Relaxed point defects in AlCuTe2 (Pna21)

Each is one defect in a periodic cell, named by the atoms that it adds and removes. Nearby atoms may have rearranged, and its site needn't be the most stable one. Unless it was free, the lattice is the bulk crystal's, which may come from another functional.

One interstitial H atom (Al4Cu4HTe8), relaxed in r2SCAN with the lattice free:
17
Lattice="-0.0222 -0.0244 7.0828 7.2391 0.077 -0.0236 0.0893 8.5113 -0.0299" pbc="T T T"
Cu 4.276 7.497 -0.03
Te 0.558 5.011 2.354
Te 0.687 1.078 2.494
Te 4.507 7.601 2.512
Te 4.166 3.377 2.55
Cu 3.137 1.184 3.347
Cu 6.543 3.099 3.387
Al 2.796 5.843 3.517
Al 7.297 7.356 3.513
H 1.751 7.145 4.08
Te 3.05 1.019 5.97
Te 6.649 3.199 5.96
Te 3.068 5.37 6.119
Te 6.653 7.396 6.081
Al 0.597 0.966 6.936
Cu 0.645 5.215 6.895
Al 4.211 3.173 7.007
